Relaxed structures from a DFT study of the recoil ejection of OH from the surface of hydroxylated monoclinic HfO2(-111), with 2.3 terminal OH and 2.3 bridging OH per nm²

They can include metastable forms, forms that only their symmetry keeps from distorting, and reference structures, such as a clean host or a free molecule. Many lattices were held, and may come from another functional. Learned potentials proposed many of the starting structures, and made any amorphous part.

A slab (12 H, 36 Hf and 78 O atoms), relaxed in r2SCAN with the first 45 atoms held:
126
Lattice="11.8704 0 0 -4.9449 11.0328 0 0 0 25.3" pbc="T T F"
H 5.751 0.775 2.004
H 0.148 4.439 2
H 6.411 8.122 2.001
O 6.536 0.742 2.556
O 0.933 4.409 2.553
O 7.196 8.091 2.554
H 7.313 2.317 2.789
H 1.708 5.995 2.787
H -3.897 9.674 2.787
O 7.827 3.063 3.194
O 2.221 6.74 3.193
O -3.384 10.418 3.194
O 10.59 0.437 3.717
O 4.985 4.115 3.717
O -0.62 7.793 3.717
O 4.18 0.523 3.891
O -1.425 4.201 3.891
O 4.84 7.878 3.891
O 1.743 1.992 4.309
Hf 9.5 2.307 4.263
O 8.008 5.67 4.308
Hf 3.895 5.984 4.263
O 2.403 9.348 4.307
Hf -1.71 9.662 4.263
Hf 6.26 0.164 4.485
O 8.253 0.694 4.528
Hf 3.756 2.563 4.468
Hf 0.655 3.841 4.484
O 2.648 4.372 4.528
Hf -1.849 6.241 4.467
Hf 6.92 7.519 4.484
O -2.957 8.05 4.527
Hf 4.416 9.918 4.467
Hf 0.508 0.409 4.787
Hf 6.774 4.087 4.787
Hf 1.168 7.764 4.787
O 5.817 2.115 5.188
O 0.213 5.793 5.187
O 6.478 9.47 5.187
O -0.555 2.245 5.378
O 5.71 5.923 5.378
O 0.104 9.6 5.378
O 8.502 3.201 5.729
O 2.897 6.879 5.728
O -2.708 10.556 5.728
O 3.703 2.771 6.431
O -1.902 6.449 6.431
O 4.363 10.126 6.431
O 6.61 0.144 6.788
O 1.005 3.822 6.788
O 7.271 7.499 6.788
O 0.206 0.303 6.933
O 6.471 3.98 6.933
O 0.866 7.658 6.933
Hf 5.488 1.976 7.293
Hf -0.117 5.653 7.292
Hf 6.148 9.331 7.293
Hf -0.27 2.276 7.54
Hf 5.995 5.953 7.54
Hf 0.39 9.631 7.54
O 4.226 0.411 7.615
O -1.379 4.088 7.615
O 4.886 7.766 7.615
O 9.625 1.682 7.684
O 4.02 5.36 7.684
Hf 2.908 7.17 7.75
O -1.585 9.038 7.684
Hf -2.697 10.847 7.75
Hf 8.513 3.492 7.75
Hf 8.362 0.119 7.979
Hf 2.757 3.797 7.98
Hf -2.848 7.474 7.979
O 1.771 1.79 8.35
O 8.036 5.467 8.35
O 2.431 9.145 8.35
O 7.234 1.953 8.489
O 1.629 5.631 8.489
O -3.976 9.308 8.489
O 4.545 2.998 8.839
O -1.06 6.676 8.839
O 5.205 10.353 8.839
O -0.277 2.533 9.566
O 5.988 6.211 9.566
O 0.383 9.889 9.566
O 8.798 3.518 9.919
O 3.193 7.196 9.919
O -2.412 10.873 9.919
O 2.424 3.666 10.07
O -3.18 7.343 10.07
O 3.085 11.021 10.07
Hf 1.468 1.679 10.5
Hf 7.733 5.357 10.5
Hf 2.128 9.034 10.5
O 5.593 1.394 10.746
O -0.012 5.072 10.746
O 6.254 8.749 10.746
Hf 7.586 1.923 10.804
Hf 4.494 3.21 10.797
Hf 1.981 5.6 10.804
Hf -1.111 6.888 10.797
Hf -3.624 9.278 10.804
Hf 5.155 10.566 10.797
O 0.241 0.093 10.986
Hf -1.259 3.464 11.015
O 6.506 3.77 10.986
Hf 5.006 7.141 11.015
O 0.901 7.448 10.986
Hf -0.599 10.819 11.015
O 9.665 1.567 11.39
O 4.059 5.245 11.39
O -1.545 8.923 11.39
O 3.259 1.666 11.546
O -2.346 5.343 11.547
O 3.92 9.021 11.547
O 0.417 2.718 12.073
O 6.683 6.396 12.073
O 1.078 10.073 12.073
H 0.928 3.465 12.49
H 7.193 7.143 12.49
H 1.588 10.82 12.49
O 7.311 1.342 12.728
O 1.705 5.02 12.728
O 7.971 8.698 12.728
H 8.09 1.303 13.294
H 2.485 4.981 13.294
H -3.12 8.659 13.294
